Relaxed structures from a DFT study of AlBrCl3 adsorbed on Al-terminated Al3Ti(110)

They can include metastable forms and reference structures, such as a clean host or a free molecule. Learned potentials proposed many of the starting structures, and made any amorphous part.

A slab (Al67BrCl3Ti18), relaxed in rev-vdW-DF2 with the first 48 atoms held:
89
Lattice="10.842 0 0 -2.7105 12.9145 0 0 0 27.5" pbc="T T F"
Al 1.355 2.152 6
Al 4.066 2.152 6
Al 6.776 2.152 6
Al 9.487 2.152 6
Al -1.355 6.457 6
Al 1.355 6.457 6
Al 4.066 6.457 6
Al 6.776 6.457 6
Al -1.355 10.762 6
Al 1.355 10.762 6
Al 4.066 10.762 6
Al 6.776 10.762 6
Al 0 0 7.355
Ti 2.711 0 7.355
Al 5.421 0 7.355
Ti 8.132 0 7.355
Ti 0 4.305 7.355
Al 2.71 4.305 7.355
Ti 5.421 4.305 7.355
Al 8.132 4.305 7.355
Al 0 8.61 7.355
Ti 2.711 8.61 7.355
Al 5.421 8.61 7.355
Ti 8.131 8.61 7.355
Al 1.355 2.152 8.71
Al 4.066 2.152 8.71
Al 6.776 2.152 8.71
Al 9.487 2.152 8.71
Al -1.355 6.457 8.71
Al 1.355 6.457 8.71
Al 4.066 6.457 8.71
Al 6.776 6.457 8.71
Al -1.355 10.762 8.71
Al 1.355 10.762 8.71
Al 4.066 10.762 8.71
Al 6.776 10.762 8.71
Ti 0 0 10.066
Al 2.711 0 10.066
Ti 5.421 0 10.066
Al 8.132 0 10.066
Al 0 4.305 10.066
Ti 2.71 4.305 10.066
Al 5.421 4.305 10.066
Ti 8.132 4.305 10.066
Ti 0 8.61 10.066
Al 2.711 8.61 10.066
Ti 5.421 8.61 10.066
Al 8.131 8.61 10.066
Al 9.488 2.148 11.384
Al 1.353 2.154 11.367
Al 4.064 2.16 11.4
Al 6.775 2.158 11.41
Al 6.781 6.449 11.37
Al 1.352 6.459 11.397
Al 4.073 6.456 11.424
Al 9.48 6.451 11.395
Al -1.357 10.757 11.405
Al 1.357 10.764 11.412
Al 4.062 10.762 11.416
Al 6.772 10.757 11.406
Ti 2.698 0.002 12.767
Ti 8.132 0.013 12.793
Ti 0.011 4.293 12.757
Ti 5.412 4.292 12.792
Ti 2.702 8.604 12.783
Ti 8.13 8.624 12.753
Al 8.146 4.3 12.882
Al 5.422 0.023 13.017
Al 2.709 4.293 12.951
Al -0.011 8.616 12.979
Al 5.42 8.586 13
Al 8.123 12.882 12.953
Al 1.313 2.136 13.993
Al 9.506 2.149 14.022
Al 6.751 6.406 14.016
Al 1.357 6.454 14.035
Al 4.005 2.087 14.108
Al 6.821 2.183 14.135
Al -1.29 6.414 14.081
Al -1.356 10.768 14.066
Al 1.354 10.764 14.067
Al 4.058 10.755 14.074
Al 6.763 10.766 14.065
Al 4.029 6.475 14.158
Al 5.227 4.181 15.466
Br 8.14 6.713 16.154
Cl 3.731 2.62 16.422
Cl 6.965 3.148 16.509
Cl 4.402 5.981 16.608

A slab (Al67BrCl3Ti18), relaxed in rev-vdW-DF2 with the first 48 atoms held:
89
Lattice="10.842 0 0 -2.7105 12.9145 0 0 0 27.5" pbc="T T F"
Al 1.355 2.152 6
Al 4.066 2.152 6
Al 6.776 2.152 6
Al 9.487 2.152 6
Al -1.355 6.457 6
Al 1.355 6.457 6
Al 4.066 6.457 6
Al 6.776 6.457 6
Al -1.355 10.762 6
Al 1.355 10.762 6
Al 4.066 10.762 6
Al 6.776 10.762 6
Al 0 0 7.355
Ti 2.711 0 7.355
Al 5.421 0 7.355
Ti 8.132 0 7.355
Ti 0 4.305 7.355
Al 2.71 4.305 7.355
Ti 5.421 4.305 7.355
Al 8.132 4.305 7.355
Al 0 8.61 7.355
Ti 2.711 8.61 7.355
Al 5.421 8.61 7.355
Ti 8.131 8.61 7.355
Al 1.355 2.152 8.71
Al 4.066 2.152 8.71
Al 6.776 2.152 8.71
Al 9.487 2.152 8.71
Al -1.355 6.457 8.71
Al 1.355 6.457 8.71
Al 4.066 6.457 8.71
Al 6.776 6.457 8.71
Al -1.355 10.762 8.71
Al 1.355 10.762 8.71
Al 4.066 10.762 8.71
Al 6.776 10.762 8.71
Ti 0 0 10.066
Al 2.711 0 10.066
Ti 5.421 0 10.066
Al 8.132 0 10.066
Al 0 4.305 10.066
Ti 2.71 4.305 10.066
Al 5.421 4.305 10.066
Ti 8.132 4.305 10.066
Ti 0 8.61 10.066
Al 2.711 8.61 10.066
Ti 5.421 8.61 10.066
Al 8.131 8.61 10.066
Al 1.358 2.157 11.406
Al 4.069 2.152 11.378
Al 6.773 2.152 11.377
Al 9.484 2.157 11.406
Al -1.354 6.456 11.414
Al 1.354 6.456 11.414
Al 4.066 6.458 11.41
Al 6.776 6.459 11.411
Al -1.355 10.765 11.404
Al 1.352 10.759 11.41
Al 4.069 10.759 11.411
Al 6.776 10.765 11.403
Ti 2.717 0.006 12.757
Ti 8.126 0.006 12.758
Ti 0 4.293 12.774
Ti 5.421 4.304 12.769
Ti 2.711 8.607 12.786
Ti 8.132 8.624 12.79
Al 2.711 12.889 12.944
Al 0 0.036 12.998
Al 2.706 4.29 12.983
Al 8.136 4.29 12.985
Al 0 8.609 12.98
Al 5.421 8.614 12.974
Al 4.085 2.135 14.003
Al 6.757 2.135 14.003
Al 1.371 2.157 14.147
Al 9.471 2.156 14.15
Al -1.352 6.45 14.069
Al 1.349 6.445 14.068
Al 4.066 6.457 14.064
Al 6.779 6.462 14.067
Al -1.347 10.786 14.07
Al 1.352 10.771 14.068
Al 4.068 10.773 14.069
Al 6.769 10.787 14.068
Cl 1.717 2.192 16.656
Cl 9.127 2.176 16.659
Br 8.148 11.843 17.057
Al 0.007 1.172 17.626
Cl 0.006 1.55 19.69

A slab (Al67BrCl3Ti18), relaxed in rev-vdW-DF2 with the first 48 atoms held:
89
Lattice="10.842 0 0 -2.7105 12.9145 0 0 0 27.5" pbc="T T F"
Al 1.355 2.152 6
Al 4.066 2.152 6
Al 6.776 2.152 6
Al 9.487 2.152 6
Al -1.355 6.457 6
Al 1.355 6.457 6
Al 4.066 6.457 6
Al 6.776 6.457 6
Al -1.355 10.762 6
Al 1.355 10.762 6
Al 4.066 10.762 6
Al 6.776 10.762 6
Al 0 0 7.355
Ti 2.711 0 7.355
Al 5.421 0 7.355
Ti 8.132 0 7.355
Ti 0 4.305 7.355
Al 2.71 4.305 7.355
Ti 5.421 4.305 7.355
Al 8.132 4.305 7.355
Al 0 8.61 7.355
Ti 2.711 8.61 7.355
Al 5.421 8.61 7.355
Ti 8.131 8.61 7.355
Al 1.355 2.152 8.71
Al 4.066 2.152 8.71
Al 6.776 2.152 8.71
Al 9.487 2.152 8.71
Al -1.355 6.457 8.71
Al 1.355 6.457 8.71
Al 4.066 6.457 8.71
Al 6.776 6.457 8.71
Al -1.355 10.762 8.71
Al 1.355 10.762 8.71
Al 4.066 10.762 8.71
Al 6.776 10.762 8.71
Ti 0 0 10.066
Al 2.711 0 10.066
Ti 5.421 0 10.066
Al 8.132 0 10.066
Al 0 4.305 10.066
Ti 2.71 4.305 10.066
Al 5.421 4.305 10.066
Ti 8.132 4.305 10.066
Ti 0 8.61 10.066
Al 2.711 8.61 10.066
Ti 5.421 8.61 10.066
Al 8.131 8.61 10.066
Al 4.066 2.149 11.415
Al 1.351 2.153 11.392
Al 6.778 2.153 11.386
Al 9.483 2.155 11.405
Al -1.351 6.46 11.412
Al 1.357 6.459 11.416
Al 4.066 6.455 11.415
Al 6.778 6.455 11.411
Al -1.359 10.761 11.39
Al 1.355 10.766 11.417
Al 4.067 10.761 11.39
Al 6.773 10.759 11.407
Ti 2.698 0 12.741
Ti 8.128 0.001 12.766
Ti 0.001 4.301 12.783
Ti 5.424 4.287 12.785
Ti 2.713 8.627 12.787
Ti 8.132 8.613 12.783
Al 10.834 0.001 12.935
Al 5.408 0.003 12.966
Al 2.716 4.278 13.019
Al 8.136 4.314 12.96
Al 0.006 8.636 13.01
Al 5.424 8.601 12.966
Al 1.341 2.114 14.05
Al 6.793 2.16 14.023
Al -1.372 10.792 14.036
Al 4.078 10.756 14.031
Al 9.485 2.147 14.057
Al -1.352 6.456 14.066
Al 1.36 6.465 14.07
Al 4.065 6.455 14.07
Al 6.773 6.452 14.069
Al 6.773 10.769 14.062
Al 4.055 2.109 14.168
Al 1.34 10.815 14.164
Cl 4.289 1.906 16.666
Cl 1.158 0.28 16.826
Br 1.515 11.103 16.835
Al 3.163 0.205 17.565
Cl 3.392 0.311 19.65

A slab (Al67BrCl3Ti18), relaxed in rev-vdW-DF2 with the first 48 atoms held:
89
Lattice="10.842 0 0 -2.7105 12.9145 0 0 0 27.5" pbc="T T F"
Al 1.355 2.152 6
Al 4.066 2.152 6
Al 6.776 2.152 6
Al 9.487 2.152 6
Al -1.355 6.457 6
Al 1.355 6.457 6
Al 4.066 6.457 6
Al 6.776 6.457 6
Al -1.355 10.762 6
Al 1.355 10.762 6
Al 4.066 10.762 6
Al 6.776 10.762 6
Al 0 0 7.355
Ti 2.711 0 7.355
Al 5.421 0 7.355
Ti 8.132 0 7.355
Ti 0 4.305 7.355
Al 2.71 4.305 7.355
Ti 5.421 4.305 7.355
Al 8.132 4.305 7.355
Al 0 8.61 7.355
Ti 2.711 8.61 7.355
Al 5.421 8.61 7.355
Ti 8.131 8.61 7.355
Al 1.355 2.152 8.71
Al 4.066 2.152 8.71
Al 6.776 2.152 8.71
Al 9.487 2.152 8.71
Al -1.355 6.457 8.71
Al 1.355 6.457 8.71
Al 4.066 6.457 8.71
Al 6.776 6.457 8.71
Al -1.355 10.762 8.71
Al 1.355 10.762 8.71
Al 4.066 10.762 8.71
Al 6.776 10.762 8.71
Ti 0 0 10.066
Al 2.711 0 10.066
Ti 5.421 0 10.066
Al 8.132 0 10.066
Al 0 4.305 10.066
Ti 2.71 4.305 10.066
Al 5.421 4.305 10.066
Ti 8.132 4.305 10.066
Ti 0 8.61 10.066
Al 2.711 8.61 10.066
Ti 5.421 8.61 10.066
Al 8.131 8.61 10.066
Al 1.351 2.149 11.412
Al 4.064 2.155 11.412
Al 6.776 2.154 11.415
Al 9.485 2.151 11.417
Al -1.351 6.456 11.392
Al 1.359 6.455 11.404
Al 4.064 6.456 11.387
Al 6.776 6.46 11.416
Al -1.351 10.762 11.393
Al 1.359 10.765 11.405
Al 4.064 10.763 11.388
Al 6.776 10.758 11.417
Ti 8.144 8.609 12.739
Ti -0.001 4.308 12.783
Ti 5.419 4.324 12.788
Ti 2.713 8.609 12.766
Ti -0.001 12.909 12.784
Ti 5.419 12.896 12.788
Al 0.008 8.61 12.929
Al 5.418 0.01 12.964
Al 2.707 4.296 12.961
Al 8.127 4.332 13.02
Al 5.433 8.608 12.96
Al 8.126 12.885 13.018
Al -1.34 6.495 14.046
Al 4.05 6.451 14.025
Al -1.34 10.724 14.047
Al 4.05 10.769 14.027
Al 9.482 2.145 14.07
Al 1.352 2.152 14.067
Al 4.069 2.157 14.07
Al 6.777 2.154 14.07
Al 1.357 6.463 14.058
Al 1.358 10.755 14.058
Al 6.789 6.51 14.168
Al 6.789 10.704 14.168
Cl 6.561 6.791 16.668
Cl 6.558 10.38 16.673
Br -1.068 8.585 16.912
Al 7.557 8.586 17.535
Cl 7.184 8.577 19.601

A slab (Al67BrCl3Ti18), relaxed in rev-vdW-DF2 with the first 48 atoms held:
89
Lattice="10.842 0 0 -2.7105 12.9145 0 0 0 27.5" pbc="T T F"
Al 1.355 2.152 6
Al 4.066 2.152 6
Al 6.776 2.152 6
Al 9.487 2.152 6
Al -1.355 6.457 6
Al 1.355 6.457 6
Al 4.066 6.457 6
Al 6.776 6.457 6
Al -1.355 10.762 6
Al 1.355 10.762 6
Al 4.066 10.762 6
Al 6.776 10.762 6
Al 0 0 7.355
Ti 2.711 0 7.355
Al 5.421 0 7.355
Ti 8.132 0 7.355
Ti 0 4.305 7.355
Al 2.71 4.305 7.355
Ti 5.421 4.305 7.355
Al 8.132 4.305 7.355
Al 0 8.61 7.355
Ti 2.711 8.61 7.355
Al 5.421 8.61 7.355
Ti 8.131 8.61 7.355
Al 1.355 2.152 8.71
Al 4.066 2.152 8.71
Al 6.776 2.152 8.71
Al 9.487 2.152 8.71
Al -1.355 6.457 8.71
Al 1.355 6.457 8.71
Al 4.066 6.457 8.71
Al 6.776 6.457 8.71
Al -1.355 10.762 8.71
Al 1.355 10.762 8.71
Al 4.066 10.762 8.71
Al 6.776 10.762 8.71
Ti 0 0 10.066
Al 2.711 0 10.066
Ti 5.421 0 10.066
Al 8.132 0 10.066
Al 0 4.305 10.066
Ti 2.71 4.305 10.066
Al 5.421 4.305 10.066
Ti 8.132 4.305 10.066
Ti 0 8.61 10.066
Al 2.711 8.61 10.066
Ti 5.421 8.61 10.066
Al 8.131 8.61 10.066
Al 4.074 2.144 11.398
Al 6.769 2.143 11.37
Al 1.358 2.153 11.401
Al 9.479 2.151 11.426
Al -1.352 6.451 11.412
Al 1.357 6.455 11.413
Al 4.067 6.459 11.408
Al 6.776 6.457 11.407
Al -1.354 10.763 11.367
Al 1.354 10.759 11.382
Al 4.066 10.769 11.409
Al 6.777 10.773 11.401
Ti 5.421 4.325 12.739
Ti 0.008 4.295 12.783
Ti 2.709 8.627 12.787
Ti 8.143 8.609 12.768
Ti -0.012 12.902 12.758
Ti 5.425 12.904 12.797
Al 2.693 12.905 12.876
Al 2.723 4.313 12.982
Al 8.13 4.281 13.001
Al 0.006 8.571 12.956
Al 5.421 8.634 13.014
Al 8.131 12.907 12.953
Al 1.355 2.149 14.042
Al 6.794 2.105 14.018
Al -1.313 10.745 13.993
Al 1.334 10.759 14.021
Al 4.001 2.114 14.085
Al -1.353 6.448 14.07
Al 1.36 6.454 14.073
Al 4.072 6.462 14.066
Al 6.783 6.463 14.063
Al 6.836 10.701 14.11
Al 4.022 10.778 14.13
Al 9.522 2.177 14.161
Al 5.609 12.804 15.468
Cl 5.416 2.328 15.967
Cl 7.125 11.263 16.419
Cl 9.125 1.714 16.601
Br 3.767 11.722 16.67
